Relaxed structures from a DFT study of interstitial Mo at the 90° Shockley partial in Si (Fd-3m)

They can include metastable forms and reference structures, such as a clean host or a free molecule. Learned potentials proposed many of the starting structures, and made any amorphous part.

The defect in the dipole's cell (MoSi576), relaxed in r2SCAN:
577
Lattice="18.8602 -18.9094 0.0129 21.0645 18.9094 -0.0214 0 0 15.3992" pbc="T T T"
Si 19.64 -16.151 0.018
Si 21.828 -15.348 0.02
Si 21.739 -12.991 0.015
Si 17.299 -12.201 0.017
Si 23.923 -12.162 0.013
Si 10.541 -9.849 0.028
Si 17.262 -9.836 0.013
Si 23.899 -9.821 0.009
Si 19.488 -9.052 0.013
Si 19.519 -6.692 0.013
Si 26.127 -6.7 0.001
Si 8.258 -5.878 0.01
Si 15.07 -5.895 0.007
Si 21.747 -5.903 0.009
Si 28.34 -5.934 0.022
Si 28.383 -3.589 0.029
Si 15.169 -3.529 0.006
Si 21.852 -3.544 0.009
Si 3.679 -2.757 0.02
Si 17.443 -2.756 0.006
Si 24.087 -2.755 0.001
Si 17.74 -0.407 0.014
Si 1.081 0.396 0.029
Si 19.979 0.397 -0.005
Si 20.261 2.746 0.006
Si 34.012 2.716 -0.001
Si 7.34 2.791 0.002
Si 13.745 2.895 0.017
Si 29.339 3.404 0.007
Si 22.511 3.542 0.005
Si 36.226 3.545 0.001
Si 15.955 3.605 0.007
Si 16.016 5.94 0.01
Si 22.618 5.901 0.005
Si 18.227 6.709 0.003
Si 24.863 6.674 0.012
Si 31.61 6.672 -0.006
Si 24.896 9.042 0.005
Si 11.644 9.062 -0.009
Si 18.249 9.055 0.005
Si 13.849 9.825 0.025
Si 20.457 9.848 -0.001
Si 27.131 9.83 0.019
Si 20.422 12.204 -0.004
Si 27.103 12.206 0.002
Si 16.02 12.941 -0.01
Si 22.631 12.994 -0.005
Si 22.536 15.353 -0.007
Si 18.103 16.134 -0.011
Si 3.347 -0.398 0.081
Si 7.63 0.429 0.072
Si 13.827 12.158 0.058
Si 30.595 -2.85 0.157
Si 13.35 0.613 0.264
Si 31.133 -0.602 0.661
Si 11.136 0.617 1.255
Si 33.334 -0.596 1.663
Si 11.721 -3.42 1.807
Si 10.579 2.868 1.76
Si 16.321 -16.148 1.941
Si 18.522 -15.347 1.944
Si 18.424 -12.991 1.94
Si 25.025 -12.959 1.924
Si 13.942 -12.252 1.946
Si 20.631 -12.199 1.938
Si 13.887 -9.854 1.933
Si 20.596 -9.844 1.934
Si 27.187 -9.819 1.908
Si 16.133 -9.064 1.941
Si 29.406 -9.095 1.927
Si 9.429 -9.019 1.945
Si 22.804 -9.045 1.935
Si 29.401 -6.775 1.933
Si 16.165 -6.686 1.943
Si 22.832 -6.696 1.933
Si 9.434 -6.622 1.932
Si 18.413 -5.909 1.939
Si 25.047 -5.916 1.926
Si 11.689 -5.818 1.871
Si 25.133 -3.566 1.928
Si 4.833 -3.533 1.949
Si 18.518 -3.544 1.941
Si 33.748 -2.888 1.927
Si 20.769 -2.753 1.931
Si 14.058 -2.699 1.909
Si 21.046 -0.402 1.914
Si 27.586 -0.448 1.884
Si 23.317 0.387 1.864
Si 37.708 0.401 1.914
Si 23.618 2.737 1.918
Si 4.075 2.761 1.934
Si 16.968 2.756 1.937
Si 32.709 3.321 1.914
Si 19.195 3.545 1.933
Si 25.908 3.486 1.914
Si 6.227 3.608 1.906
Si 12.713 3.73 1.922
Si 19.298 5.9 1.929
Si 25.988 5.854 1.923
Si 32.777 5.853 1.937
Si 12.736 6.037 1.931
Si 14.951 6.739 1.935
Si 21.521 6.696 1.928
Si 8.343 6.768 1.863
Si 28.28 9.034 1.937
Si 14.955 9.066 1.946
Si 21.557 9.056 1.927
Si 17.154 9.846 1.929
Si 23.782 9.845 1.926
Si 17.118 12.189 1.927
Si 23.756 12.21 1.923
Si 19.31 12.988 1.922
Si 25.979 13.011 1.927
Si 19.211 15.338 1.914
Si 21.396 16.142 1.915
Si 21.08 18.501 1.926
Si 31.593 -6.008 2.02
Si 27.349 -2.801 1.957
Si 7.056 -2.704 1.957
Si 14.531 -0.371 2.01
Si 4.478 0.414 2.001
Si 16.749 0.402 1.962
Si 30.402 2.558 2.011
Mo 30.485 5.022 1.964
Si 28.227 6.647 1.963
Si 31.575 -3.682 2.089
Si 6.791 -0.338 2.107
Si 29.78 0.295 2.338
Si 11.235 -0.34 3.463
Si 34.253 0.341 3.677
Si 9.469 3.684 3.695
Si 26.089 -9.071 3.84
Si 12.794 -6.626 3.827
Si 24.074 -2.761 3.849
Si 10.659 -2.646 3.755
Si 24.293 -0.406 3.824
Si 36.564 -0.417 3.784
Si 1.102 0.404 3.846
Si 26.509 0.372 3.778
Si 33.974 2.712 3.824
Si 13.687 2.783 3.828
Si 22.525 3.539 3.845
Si 36.205 3.525 3.836
Si 22.628 5.903 3.848
Si 9.451 6.008 3.764
Si 24.874 6.68 3.84
Si 24.914 9.057 3.843
Si 20.414 12.193 3.847
Si 27.146 12.255 3.846
Si 22.621 12.984 3.846
Si 22.519 15.341 3.841
Si 18.108 16.145 3.838
Si 19.646 -16.147 3.869
Si 21.832 -15.343 3.871
Si 15.077 -13.019 3.878
Si 21.735 -12.993 3.864
Si 17.296 -12.213 3.866
Si 23.927 -12.195 3.858
Si 23.89 -9.853 3.856
Si 10.54 -9.848 3.859
Si 17.262 -9.849 3.862
Si 19.487 -9.061 3.859
Si 12.773 -9.025 3.851
Si 19.521 -6.702 3.858
Si 26.092 -6.744 3.851
Si 28.308 -6.043 3.855
Si 15.055 -5.867 3.866
Si 21.745 -5.906 3.857
Si 8.321 -5.797 3.867
Si 28.328 -3.736 3.865
Si 21.848 -3.551 3.852
Si 34.817 -3.612 3.876
Si 15.129 -3.49 3.87
Si 8.31 -3.384 3.856
Si 3.654 -2.766 3.865
Si 17.422 -2.742 3.867
Si 3.334 -0.406 3.871
Si 17.725 -0.393 3.922
Si 13.432 0.426 3.902
Si 19.996 0.395 3.872
Si 20.274 2.747 3.855
Si 26.992 2.703 3.863
Si 7.295 2.893 3.857
Si 15.903 3.554 3.858
Si 15.994 5.906 3.859
Si 18.209 6.687 3.853
Si 31.616 6.677 3.885
Si 11.643 6.773 3.852
Si 18.238 9.037 3.85
Si 11.639 9.093 3.859
Si 13.857 9.816 3.877
Si 20.447 9.837 3.851
Si 27.153 9.862 3.851
Si 13.841 12.139 3.909
Si 16.02 12.955 3.86
Si 30.464 -2.877 4.028
Si 29.314 3.441 4.01
Si 29.33 5.837 3.977
Si 7.703 0.603 4.124
Si 29.903 -0.631 4.55
Si 9.907 0.608 5.125
Si 27.686 -0.617 5.525
Si 10.446 2.852 5.628
Si 11.711 -3.431 5.74
Si 33.419 -0.436 5.71
Si 37.696 0.393 5.704
Si 8.357 6.747 5.715
Si 21.102 18.508 5.743
Si 16.298 -16.158 5.786
Si 18.506 -15.358 5.792
Si 18.417 -13 5.794
Si 25.023 -12.945 5.797
Si 13.939 -12.208 5.79
Si 20.624 -12.209 5.791
Si 20.587 -9.854 5.788
Si 13.912 -9.832 5.772
Si 27.195 -9.829 5.761
Si 22.795 -9.062 5.781
Si 29.4 -9.066 5.795
Si 9.431 -9.036 5.793
Si 16.148 -9.049 5.783
Si 16.18 -6.681 5.78
Si 22.816 -6.716 5.783
Si 29.398 -6.745 5.803
Si 9.434 -6.638 5.789
Si 31.603 -6.005 5.844
Si 18.425 -5.907 5.782
Si 25.026 -5.946 5.776
Si 11.682 -5.827 5.765
Si 4.818 -3.551 5.781
Si 25.086 -3.611 5.778
Si 18.532 -3.548 5.78
Si 27.295 -2.9 5.769
Si 20.781 -2.753 5.78
Si 33.708 -2.798 5.782
Si 7.026 -2.707 5.772
Si 14.019 -2.694 5.819
Si 21.064 -0.404 5.791
Si 4.317 0.408 5.822
Si 16.59 0.407 5.846
Si 23.302 0.4 5.772
Si 16.956 2.749 5.785
Si 23.604 2.749 5.778
Si 4.079 2.772 5.783
Si 19.191 3.538 5.776
Si 25.881 3.521 5.773
Si 32.86 3.505 5.785
Si 6.236 3.63 5.801
Si 12.659 3.584 5.755
Si 12.704 5.929 5.763
Si 19.296 5.897 5.777
Si 25.964 5.887 5.777
Si 32.786 5.872 5.778
Si 14.916 6.695 5.784
Si 21.523 6.687 5.774
Si 28.211 6.687 5.838
Si 14.937 9.035 5.799
Si 21.557 9.047 5.773
Si 28.258 9.07 5.79
Si 17.145 9.815 5.776
Si 23.784 9.832 5.77
Si 17.121 12.157 5.771
Si 23.751 12.198 5.768
Si 19.306 12.986 5.771
Si 25.972 12.994 5.771
Si 19.215 15.343 5.765
Si 21.403 16.145 5.766
Si 31.582 -3.683 5.898
Si 6.526 -0.372 5.884
Si 14.268 -0.333 5.947
Si 30.644 2.679 5.875
Si 31.24 0.371 6.174
Si 9.814 -0.372 7.31
Si 26.773 0.328 7.54
Si 10.408 -2.68 7.598
Si 24.451 -0.413 7.64
Si 34.518 0.368 7.6
Si 9.465 3.676 7.588
Si 9.442 5.998 7.642
Si 19.641 -16.15 7.718
Si 21.829 -15.348 7.719
Si 15.073 -12.997 7.718
Si 21.74 -12.991 7.716
Si 17.294 -12.202 7.719
Si 23.924 -12.162 7.713
Si 10.55 -9.864 7.716
Si 17.261 -9.837 7.714
Si 23.899 -9.82 7.709
Si 12.785 -9.051 7.7
Si 19.487 -9.053 7.712
Si 26.107 -9.039 7.686
Si 12.815 -6.666 7.676
Si 19.519 -6.692 7.712
Si 26.128 -6.7 7.7
Si 8.258 -5.879 7.713
Si 15.07 -5.896 7.707
Si 21.747 -5.903 7.709
Si 28.34 -5.933 7.722
Si 28.385 -3.588 7.73
Si 34.809 -3.637 7.684
Si 8.184 -3.506 7.7
Si 15.169 -3.529 7.705
Si 21.852 -3.544 7.709
Si 3.679 -2.757 7.72
Si 17.443 -2.756 7.705
Si 24.087 -2.755 7.701
Si 17.74 -0.407 7.713
Si 36.726 -0.413 7.663
Si 1.082 0.396 7.729
Si 19.979 0.397 7.695
Si 20.262 2.747 7.705
Si 27.027 2.689 7.661
Si 34.018 2.704 7.71
Si 7.34 2.791 7.702
Si 13.745 2.894 7.717
Si 29.336 3.425 7.732
Si 22.513 3.541 7.703
Si 36.226 3.547 7.704
Si 15.955 3.605 7.707
Si 29.371 5.822 7.723
Si 16.015 5.94 7.709
Si 22.617 5.9 7.704
Si 31.615 6.643 7.701
Si 11.647 6.739 7.683
Si 18.226 6.709 7.703
Si 24.861 6.676 7.707
Si 24.894 9.044 7.702
Si 11.644 9.061 7.691
Si 18.249 9.055 7.704
Si 13.85 9.823 7.725
Si 20.457 9.847 7.698
Si 27.127 9.835 7.719
Si 20.422 12.203 7.696
Si 27.102 12.21 7.704
Si 16.022 12.938 7.689
Si 22.631 12.993 7.694
Si 22.536 15.353 7.692
Si 18.105 16.131 7.689
Si 3.347 -0.398 7.781
Si 7.629 0.429 7.772
Si 13.828 12.156 7.758
Si 30.599 -2.856 7.855
Si 13.35 0.612 7.963
Si 31.138 -0.613 8.358
Si 11.136 0.617 8.955
Si 33.341 -0.609 9.359
Si 11.72 -3.424 9.507
Si 10.579 2.868 9.46
Si 16.326 -16.147 9.64
Si 18.526 -15.345 9.643
Si 18.424 -12.989 9.641
Si 25.025 -12.959 9.624
Si 13.898 -12.256 9.64
Si 20.631 -12.198 9.638
Si 13.893 -9.863 9.632
Si 20.597 -9.842 9.634
Si 27.187 -9.82 9.607
Si 16.132 -9.063 9.641
Si 29.405 -9.097 9.626
Si 9.433 -9.042 9.644
Si 22.806 -9.043 9.635
Si 29.401 -6.777 9.633
Si 16.167 -6.686 9.642
Si 22.834 -6.693 9.633
Si 9.435 -6.636 9.632
Si 18.414 -5.908 9.638
Si 25.05 -5.911 9.626
Si 11.687 -5.823 9.57
Si 25.141 -3.559 9.628
Si 4.832 -3.532 9.65
Si 18.518 -3.544 9.641
Si 33.749 -2.899 9.627
Si 20.77 -2.753 9.631
Si 14.058 -2.701 9.609
Si 21.047 -0.401 9.613
Si 27.613 -0.431 9.584
Si 23.319 0.388 9.564
Si 37.71 0.401 9.614
Si 23.623 2.737 9.617
Si 4.076 2.761 9.634
Si 16.968 2.755 9.637
Si 32.733 3.384 9.625
Si 19.195 3.545 9.633
Si 25.918 3.486 9.612
Si 6.227 3.608 9.605
Si 12.713 3.729 9.622
Si 32.723 5.8 9.625
Si 19.296 5.9 9.629
Si 25.991 5.863 9.62
Si 12.736 6.036 9.631
Si 14.95 6.738 9.635
Si 21.52 6.696 9.627
Si 8.343 6.767 9.562
Si 28.269 9.027 9.637
Si 14.955 9.065 9.646
Si 21.556 9.056 9.626
Si 17.155 9.845 9.629
Si 23.781 9.844 9.625
Si 17.118 12.187 9.627
Si 23.755 12.21 9.623
Si 19.31 12.986 9.622
Si 25.977 13.012 9.628
Si 19.212 15.337 9.614
Si 21.397 16.141 9.615
Si 21.081 18.5 9.626
Si 31.594 -6.013 9.72
Si 27.358 -2.788 9.657
Si 7.056 -2.703 9.657
Si 14.53 -0.373 9.71
Si 4.478 0.414 9.701
Si 16.748 0.401 9.661
Si 30.384 2.642 9.721
Si 28.254 6.625 9.657
Si 31.575 -3.689 9.788
Si 6.791 -0.337 9.808
Si 29.811 0.335 10.019
Si 11.234 -0.341 11.163
Si 34.253 0.333 11.376
Si 9.469 3.684 11.395
Si 26.089 -9.07 11.539
Si 12.776 -9.031 11.548
Si 12.792 -6.631 11.526
Si 24.075 -2.761 11.548
Si 10.659 -2.647 11.454
Si 24.295 -0.407 11.524
Si 36.566 -0.419 11.483
Si 1.102 0.404 11.546
Si 26.513 0.367 11.476
Si 33.99 2.7 11.519
Si 13.686 2.782 11.528
Si 22.526 3.537 11.544
Si 36.212 3.531 11.533
Si 22.627 5.902 11.546
Si 9.451 6.008 11.464
Si 24.873 6.682 11.54
Si 24.911 9.058 11.545
Si 20.413 12.193 11.548
Si 27.146 12.254 11.546
Si 22.62 12.983 11.546
Si 22.519 15.34 11.541
Si 18.108 16.143 11.537
Si 19.648 -16.147 11.568
Si 21.833 -15.342 11.57
Si 15.063 -13.012 11.561
Si 21.736 -12.992 11.563
Si 17.287 -12.215 11.563
Si 23.927 -12.194 11.558
Si 10.548 -9.872 11.567
Si 23.89 -9.852 11.556
Si 17.261 -9.85 11.561
Si 19.487 -9.061 11.559
Si 19.521 -6.701 11.558
Si 26.093 -6.743 11.55
Si 28.308 -6.041 11.554
Si 15.054 -5.87 11.565
Si 21.745 -5.906 11.556
Si 8.322 -5.801 11.564
Si 28.33 -3.735 11.563
Si 21.849 -3.551 11.552
Si 34.818 -3.616 11.577
Si 15.128 -3.493 11.57
Si 8.31 -3.386 11.554
Si 3.654 -2.765 11.565
Si 17.422 -2.743 11.567
Si 3.334 -0.405 11.571
Si 17.724 -0.394 11.622
Si 13.431 0.425 11.601
Si 19.996 0.395 11.572
Si 20.274 2.747 11.554
Si 26.987 2.694 11.575
Si 7.295 2.894 11.557
Si 15.903 3.553 11.557
Si 29.365 5.812 11.608
Si 15.993 5.905 11.559
Si 31.613 6.633 11.563
Si 18.209 6.687 11.553
Si 11.643 6.773 11.552
Si 18.238 9.037 11.551
Si 11.639 9.092 11.559
Si 13.857 9.816 11.578
Si 20.447 9.837 11.552
Si 27.15 9.861 11.552
Si 13.841 12.139 11.61
Si 16.02 12.952 11.561
Si 30.465 -2.873 11.723
Si 29.326 3.414 11.671
Si 7.704 0.604 11.824
Si 29.909 -0.623 12.227
Si 9.908 0.608 12.824
Si 27.696 -0.616 13.223
Si 10.446 2.852 13.328
Si 11.71 -3.433 13.44
Si 33.418 -0.437 13.411
Si 37.695 0.392 13.404
Si 8.357 6.748 13.414
Si 21.101 18.508 13.442
Si 16.3 -16.158 13.483
Si 18.508 -15.358 13.491
Si 18.415 -12.999 13.489
Si 25.024 -12.944 13.497
Si 13.934 -12.21 13.486
Si 20.624 -12.208 13.489
Si 20.587 -9.853 13.487
Si 13.911 -9.833 13.473
Si 27.195 -9.829 13.46
Si 22.795 -9.061 13.48
Si 29.4 -9.066 13.494
Si 9.431 -9.042 13.492
Si 16.147 -9.05 13.483
Si 16.179 -6.682 13.479
Si 22.816 -6.715 13.482
Si 29.397 -6.744 13.502
Si 9.433 -6.642 13.486
Si 31.601 -6 13.544
Si 18.424 -5.907 13.482
Si 25.027 -5.945 13.476
Si 11.681 -5.83 13.464
Si 4.818 -3.551 13.48
Si 25.089 -3.61 13.478
Si 18.532 -3.548 13.48
Si 27.298 -2.898 13.468
Si 20.782 -2.753 13.479
Si 33.706 -2.799 13.48
Si 7.027 -2.707 13.47
Si 14.018 -2.695 13.519
Si 21.064 -0.404 13.49
Si 4.318 0.408 13.522
Si 16.59 0.407 13.545
Si 23.303 0.4 13.472
Si 16.956 2.749 13.484
Si 23.601 2.748 13.48
Si 4.079 2.773 13.483
Si 19.191 3.538 13.476
Si 25.877 3.52 13.482
Si 32.862 3.503 13.472
Si 6.236 3.63 13.501
Si 12.659 3.584 13.454
Si 12.704 5.929 13.462
Si 19.296 5.897 13.476
Si 25.959 5.884 13.479
Si 32.78 5.869 13.487
Si 14.916 6.695 13.485
Si 21.524 6.687 13.473
Si 28.208 6.674 13.477
Si 14.937 9.035 13.499
Si 21.557 9.047 13.473
Si 28.259 9.061 13.488
Si 17.145 9.816 13.477
Si 23.783 9.831 13.474
Si 17.12 12.157 13.473
Si 23.751 12.197 13.468
Si 19.305 12.986 13.471
Si 25.972 12.994 13.47
Si 19.215 15.344 13.465
Si 21.403 16.145 13.466
Si 31.578 -3.677 13.598
Si 6.526 -0.373 13.583
Si 14.267 -0.333 13.647
Si 30.648 2.673 13.571
Si 31.236 0.366 13.868
Si 9.814 -0.371 15.009
Si 26.776 0.333 15.237
Si 10.409 -2.679 15.297
Si 24.453 -0.412 15.34
Si 34.513 0.375 15.301
Si 9.465 3.676 15.288
Si 9.442 5.999 15.341
Si 15.081 -13.002 15.404
Si 12.781 -9.049 15.398
Si 26.106 -9.04 15.385
Si 12.815 -6.664 15.376
Si 34.807 -3.633 15.384
Si 8.184 -3.506 15.398
Si 36.722 -0.411 15.362
Si 27.027 2.697 15.374
Si 29.322 5.845 15.371
Si 11.647 6.74 15.383
